Relaxed point defects in CaMg9Si10As20 (P21)

Each is one defect in a periodic cell, named by the atoms that it adds and removes. Nearby atoms may have rearranged, and its site needn't be the most stable one. Unless it was free, the lattice is the bulk crystal's, which may come from another functional.

Si in place of one Ca atom (As80Ca3Mg36Si41, charge +1, atomic moments summing to 0.5 μB), relaxed in r2SCAN:
160
Lattice="0 13.1951 0 2.6472 0 15.8804 18.1685 0 0.0055" pbc="T T T"
As 7.708 9.169 0.139
As 7.691 2.627 0.164
Mg 7.903 6.564 0.184
Mg 7.915 13.189 0.196
As 2.922 12.414 0.359
Mg 3.235 3.3 0.637
As 3.043 5.946 0.587
Mg 3.197 9.824 0.62
As 0.8 2.389 0.737
Si 0.771 0.018 0.831
As 0.76 8.999 0.766
Si 0.775 6.642 0.904
As 12.035 2.37 1.512
As 12.017 8.973 1.533
Si 11.836 0.005 1.633
Si 14.193 3.304 1.594
As 13.987 5.668 1.62
Si 11.832 6.607 1.628
Si 14.18 9.899 1.589
As 13.989 12.263 1.628
Si 6.994 3.33 2.313
Si 7.065 9.815 2.318
As 7.053 5.731 2.543
Si 4.642 6.614 2.513
As 7.202 12.172 2.493
Ca 4.519 13.029 2.607
As 4.775 2.671 2.658
As 4.746 9.116 2.729
Mg 18.055 3.266 3.021
As 18.236 5.892 3.032
Mg 18.037 9.921 3.036
As 18.272 12.534 3.018
As 15.518 2.608 3.407
Mg 15.696 6.6 3.387
As 15.512 9.214 3.404
Mg 15.712 13.187 3.391
As 10.876 5.88 3.668
As 10.9 12.516 3.697
As 8.545 2.365 3.801
Mg 11.024 3.259 3.752
Mg 11.044 9.892 3.779
As 8.576 8.964 3.875
Si 8.657 13.175 4.032
Si 8.664 6.614 4.065
As 3.673 5.802 4.641
Si 3.804 3.368 4.665
As 1.641 2.425 4.787
Si 1.431 6.648 4.793
As 1.576 8.998 4.816
Si 3.744 9.855 4.834
Si 1.432 0.034 4.855
As 3.516 12.172 5.124
Si 14.789 3.324 5.525
Si 14.79 9.91 5.532
Mg 12.43 0.012 5.736
As 14.896 5.691 5.686
Mg 12.424 6.583 5.722
As 14.873 12.28 5.68
As 12.55 2.628 5.832
As 12.554 9.199 5.843
Mg 7.732 3.28 6.103
Mg 7.701 9.912 6.137
As 7.917 5.89 6.177
As 7.887 12.525 6.176
As 5.165 2.707 6.486
Mg 5.407 6.583 6.545
Mg 5.393 0.085 6.584
As 5.191 9.186 6.558
As 18.684 5.895 6.863
As 18.592 12.556 6.899
Mg 18.773 3.268 7.047
As 16.321 8.991 7.048
As 16.292 2.396 7.054
Mg 18.777 9.938 7.073
Si 16.352 0.029 7.237
Si 16.427 6.62 7.206
As 9.406 2.389 7.902
Si 11.556 3.321 7.866
As 11.398 5.689 7.939
As 9.396 8.992 7.909
Si 11.553 9.91 7.869
As 11.401 12.279 7.937
Si 9.252 0.023 7.985
Si 9.247 6.627 7.989
Si 4.443 3.344 8.662
Si 4.462 9.935 8.685
As 4.499 5.712 8.838
As 4.516 12.309 8.826
Mg 2.033 0.001 8.915
Mg 2.025 6.626 8.925
As 2.234 2.622 9.024
As 2.24 9.241 9.038
Mg 15.394 3.319 9.299
As 15.675 5.916 9.347
Mg 15.396 9.903 9.293
As 15.627 12.51 9.377
As 12.882 2.603 9.688
Mg 13.121 6.583 9.708
As 12.88 9.196 9.693
Mg 13.085 13.182 9.737
As 8.257 5.919 10.02
As 8.259 12.523 10.019
Mg 8.377 3.312 10.105
Mg 8.374 9.912 10.12
As 5.944 2.401 10.195
As 5.94 9.001 10.245
Si 6.026 0.032 10.355
Si 6.028 6.633 10.383
As 17.319 2.326 10.764
As 17.325 8.921 10.763
Si 17.037 0.025 11.138
Si 19.416 3.31 11.071
Si 17.052 6.618 11.137
Si 19.412 9.919 11.083
As 19.193 12.276 11.147
As 19.206 5.672 11.15
Si 12.088 3.306 11.807
Si 12.092 9.897 11.816
As 12.257 5.669 11.989
As 12.237 12.259 12.017
Mg 9.801 6.596 12.06
Mg 9.785 13.189 12.082
As 9.863 2.615 12.153
As 9.865 9.215 12.165
Mg 5.096 3.282 12.494
As 5.304 5.904 12.55
Mg 5.09 9.906 12.526
As 5.299 12.521 12.486
As 2.567 2.592 12.912
Mg 2.77 6.59 12.903
As 2.563 9.202 12.925
Mg 2.757 13.171 12.912
As 16.044 6.052 13.219
As 16.034 12.661 13.221
Ca 16.253 3.103 13.301
Ca 16.258 9.714 13.295
As 13.526 2.362 13.356
As 13.534 8.958 13.365
Si 13.746 0.02 13.54
Si 13.75 6.614 13.539
Si 8.961 3.307 14.222
Si 8.969 9.917 14.234
Si 6.635 0.008 14.3
As 6.804 2.382 14.279
As 8.828 5.675 14.302
As 6.822 8.979 14.28
As 8.8 12.287 14.332
Si 6.686 6.619 14.36
Si 20.102 3.314 15.096
Si 20.072 9.92 15.104
As 20.142 5.682 15.214
As 20.049 12.288 15.209
Mg 17.656 6.547 15.286
Mg 17.606 13.181 15.295
As 17.931 2.575 15.531
As 17.914 9.143 15.534
Mg 12.884 3.284 15.688
As 13.098 5.896 15.713
Mg 12.884 9.893 15.694
As 13.095 12.504 15.714

Si in place of one Mg atom (As80Ca4Mg35Si41, charge +2), relaxed in r2SCAN:
160
Lattice="0 13.1951 0 2.6472 0 15.8804 18.1685 0 0.0055" pbc="T T T"
Mg 8.002 0.046 0.145
As 7.696 2.626 0.194
Mg 7.925 6.555 0.236
As 7.698 9.181 0.182
As 2.936 5.841 0.422
As 2.913 12.502 0.401
Mg 3.17 9.92 0.579
As 0.77 2.401 0.708
Mg 3.239 3.241 0.675
As 0.761 8.982 0.712
Si 0.735 0.039 0.788
Si 0.761 6.612 0.81
As 12.048 2.402 1.528
As 12.022 8.986 1.513
Si 14.207 3.331 1.576
As 14.012 5.693 1.6
Si 11.854 6.612 1.631
Si 14.187 9.903 1.565
As 14.051 12.27 1.552
Si 11.942 0.051 1.673
Si 7.009 3.28 2.372
Si 7.135 9.936 2.353
As 7.57 12.254 2.496
As 7.201 5.635 2.561
Ca 4.575 6.695 2.579
Ca 4.732 12.789 2.574
As 4.78 2.571 2.722
As 4.804 9.587 2.671
Mg 18.078 3.306 2.997
As 18.233 5.918 2.987
Mg 18.066 9.875 3.001
As 18.243 12.49 2.959
Mg 15.73 0.009 3.299
As 15.532 2.604 3.38
Mg 15.712 6.607 3.379
As 15.5 9.243 3.404
Mg 11.022 3.296 3.738
As 10.941 5.903 3.703
Mg 11.038 9.84 3.766
As 8.593 2.406 3.895
As 8.597 8.934 3.873
As 11.056 12.521 3.86
Si 8.7 6.565 4.065
Si 8.767 0.069 4.18
Si 3.767 3.283 4.746
Si 1.355 0.039 4.804
As 1.584 2.395 4.801
Si 1.401 6.598 4.826
As 1.629 8.967 4.754
Si 3.756 9.974 4.793
As 3.51 5.611 5.008
As 3.463 12.281 5.114
Si 14.817 3.27 5.503
Si 14.705 9.904 5.502
As 14.834 5.641 5.645
As 14.718 12.354 5.62
Mg 12.423 6.582 5.737
Si 12.443 0.026 5.773
As 12.508 9.183 5.835
As 12.529 2.474 5.859
Mg 7.693 3.333 6.149
Mg 7.722 9.852 6.136
As 7.905 5.933 6.202
As 7.918 12.48 6.22
As 5.187 2.626 6.518
As 5.19 9.215 6.502
Mg 5.386 0.039 6.608
Mg 5.355 6.593 6.594
As 18.45 12.483 6.796
As 18.547 5.945 6.876
Mg 18.775 3.324 7.042
As 16.244 9.001 7.017
Mg 18.752 9.859 6.994
As 16.269 2.419 7.097
Si 16.305 6.61 7.218
Si 16.267 0.066 7.256
Si 11.559 9.906 7.848
As 11.489 12.362 7.836
Si 11.524 3.261 7.948
As 11.422 5.636 7.929
As 9.409 8.99 7.939
Si 9.244 0.055 7.999
As 9.362 2.407 7.955
Si 9.264 6.598 8.009
Si 4.478 9.917 8.648
Si 4.461 3.312 8.659
As 4.529 12.281 8.849
Mg 2.006 13.16 8.771
As 4.5 5.681 8.859
Mg 2.021 6.614 8.865
As 2.239 2.596 8.993
As 2.247 9.236 8.974
Mg 15.359 3.356 9.336
Mg 15.384 9.886 9.292
As 15.579 5.952 9.375
As 15.599 12.488 9.376
As 12.872 2.579 9.747
As 12.852 9.253 9.708
Mg 13.047 6.614 9.756
Mg 13.116 13.181 9.835
As 8.335 12.491 10.049
As 8.281 5.927 10.052
As 5.945 2.381 10.221
Mg 8.363 3.324 10.191
As 5.93 8.976 10.223
Mg 8.359 9.875 10.153
Si 6.071 0.016 10.347
Si 6.032 6.611 10.366
As 17.299 2.323 10.742
As 17.338 8.922 10.691
Si 19.409 3.289 11.032
Si 19.427 9.914 11.024
As 19.207 12.276 11.043
Si 17.052 0.02 11.101
As 19.187 5.654 11.088
Si 17.049 6.632 11.099
Si 12.085 3.295 11.871
Si 12.057 9.911 11.854
As 12.229 5.661 12.037
Mg 9.772 6.591 12.147
As 12.214 12.267 12.104
As 9.865 2.606 12.219
As 9.844 9.214 12.206
Mg 9.753 13.186 12.193
Mg 5.089 3.28 12.514
As 5.313 5.896 12.494
Mg 5.094 9.882 12.513
As 5.354 12.495 12.474
Mg 2.768 6.569 12.841
Mg 2.794 13.164 12.805
As 2.551 2.582 12.882
As 2.557 9.186 12.877
As 16.041 6.117 13.195
Ca 16.288 9.642 13.248
As 16.062 12.595 13.169
Ca 16.289 3.197 13.271
As 13.582 2.37 13.385
As 13.543 8.974 13.353
Si 13.747 6.632 13.543
Si 13.811 0.023 13.568
Si 6.622 0.021 14.324
As 6.806 2.383 14.293
Si 8.95 3.323 14.277
Si 6.618 6.589 14.332
As 6.802 8.955 14.288
Si 8.945 9.904 14.28
As 8.786 5.684 14.383
As 8.777 12.268 14.448
Si 20.081 3.327 15.062
As 20.08 5.69 15.145
Si 20.081 9.923 15.057
As 20.081 12.291 15.108
Mg 17.646 13.178 15.199
Mg 17.647 6.571 15.26
As 17.916 2.566 15.516
As 17.924 9.155 15.523
Mg 12.873 3.299 15.699
As 13.115 5.908 15.719
Mg 12.868 9.891 15.684
As 13.158 12.505 15.768

Si in place of one Mg atom (As80Ca4Mg35Si41, charge +1, atomic moments summing to 0.5 μB), relaxed in r2SCAN:
160
Lattice="0 13.1951 0 2.6472 0 15.8804 18.1685 0 0.0055" pbc="T T T"
Mg 8.01 0.026 0.139
As 7.702 2.616 0.186
Mg 7.934 6.557 0.226
As 7.694 9.182 0.18
As 2.928 5.838 0.413
As 2.902 12.498 0.392
Mg 3.167 9.917 0.58
As 0.766 2.401 0.715
Mg 3.237 3.238 0.675
As 0.756 8.983 0.718
Si 0.725 0.038 0.794
Si 0.756 6.612 0.816
As 12.045 2.386 1.508
As 12.017 8.985 1.53
Si 11.89 0.027 1.61
Si 14.197 3.323 1.573
As 14.01 5.688 1.606
Si 11.851 6.61 1.64
Si 14.178 9.914 1.572
As 14.027 12.277 1.551
Si 7.13 9.947 2.349
Si 7.023 3.281 2.366
As 7.213 5.635 2.549
As 7.509 12.27 2.495
Ca 4.59 6.688 2.552
Ca 4.69 12.794 2.591
As 4.788 2.578 2.715
As 4.797 9.578 2.669
Mg 18.065 3.302 3.004
As 18.232 5.918 2.995
Mg 18.054 9.882 3.008
As 18.231 12.5 2.969
Mg 15.69 0.006 3.326
As 15.522 2.61 3.386
Mg 15.706 6.619 3.385
As 15.491 9.252 3.414
Mg 11.047 3.253 3.747
As 10.946 5.879 3.705
Mg 11.036 9.914 3.765
As 11.092 12.571 3.794
As 8.597 2.39 3.882
As 8.605 8.939 3.862
Si 8.81 0.047 4.137
Si 8.71 6.566 4.059
Si 3.78 3.289 4.742
Si 1.361 0.04 4.811
As 1.597 2.398 4.795
Si 1.407 6.603 4.83
As 1.627 8.972 4.757
Si 3.759 9.973 4.792
As 3.52 5.62 4.987
As 3.464 12.276 5.141
Si 14.806 3.288 5.512
Si 14.7 9.927 5.519
As 14.841 5.663 5.654
Mg 12.422 6.611 5.734
As 14.72 12.361 5.655
As 12.551 2.477 5.87
As 12.491 9.217 5.85
Si 12.398 13.185 5.869
Mg 7.713 3.315 6.142
Mg 7.739 9.861 6.133
As 7.907 5.923 6.193
As 7.954 12.483 6.198
As 5.194 2.627 6.518
As 5.2 9.214 6.499
Mg 5.425 0.037 6.595
Mg 5.361 6.59 6.585
As 18.478 12.495 6.815
As 18.558 5.946 6.878
Mg 18.778 3.323 7.037
As 16.249 9.012 7.024
Mg 18.756 9.872 6.997
As 16.284 2.418 7.08
Si 16.284 0.062 7.244
Si 16.317 6.625 7.217
Si 11.54 3.262 7.925
As 11.419 5.638 7.921
As 9.405 8.976 7.949
Si 11.554 9.905 7.899
Si 9.255 0.033 8.017
As 9.379 2.391 7.953
Si 9.262 6.592 8.006
As 11.458 12.309 8.028
Si 4.48 9.919 8.643
Si 4.461 3.316 8.659
As 4.53 12.286 8.829
Mg 2.021 13.168 8.778
As 4.499 5.685 8.852
Mg 2.021 6.614 8.872
As 2.239 2.604 8.996
As 2.25 9.234 8.977
Mg 15.383 3.341 9.324
Mg 15.38 9.902 9.294
As 15.6 5.94 9.37
As 15.612 12.502 9.372
As 12.883 2.601 9.739
As 12.87 9.205 9.721
Mg 13.134 0.012 9.849
Mg 13.059 6.58 9.75
As 8.274 5.915 10.047
As 8.297 12.5 10.05
Mg 8.362 9.888 10.149
As 5.938 2.384 10.223
Mg 8.366 3.311 10.175
As 5.931 8.979 10.223
Si 6.046 0.016 10.352
Si 6.031 6.612 10.362
As 17.34 8.929 10.692
As 17.302 2.323 10.771
Si 19.41 3.293 11.037
Si 19.431 9.916 11.026
As 19.219 12.278 11.045
Si 17.061 0.014 11.103
As 19.192 5.658 11.098
Si 17.052 6.637 11.1
Si 12.063 9.906 11.839
Si 12.09 3.299 11.863
As 12.227 5.663 12.04
Mg 9.768 6.587 12.137
As 12.2 12.26 12.055
As 9.867 2.605 12.209
As 9.846 9.207 12.196
Mg 9.753 13.182 12.16
Mg 5.093 3.285 12.515
As 5.309 5.902 12.492
Mg 5.094 9.882 12.514
As 5.33 12.497 12.48
Mg 2.781 13.168 12.825
As 2.557 2.587 12.885
Mg 2.766 6.571 12.853
As 2.556 9.187 12.883
As 16.04 6.135 13.198
As 16.057 12.578 13.152
Ca 16.274 3.215 13.286
Ca 16.275 9.621 13.255
As 13.582 2.358 13.364
As 13.525 8.979 13.37
Si 13.795 0.005 13.513
Si 13.741 6.64 13.547
Si 6.618 0.019 14.317
As 6.806 2.382 14.293
Si 8.956 3.314 14.271
Si 6.619 6.589 14.328
As 6.805 8.956 14.287
Si 8.951 9.906 14.268
As 8.786 5.679 14.379
As 8.776 12.271 14.421
Si 20.077 3.323 15.065
Si 20.074 9.924 15.063
As 20.064 12.291 15.12
As 20.074 5.688 15.153
Mg 17.619 13.169 15.2
Mg 17.641 6.573 15.272
As 17.914 2.56 15.514
As 17.919 9.154 15.53
Mg 12.884 3.287 15.686
As 13.12 5.901 15.718
Mg 12.868 9.901 15.697
As 13.162 12.503 15.686
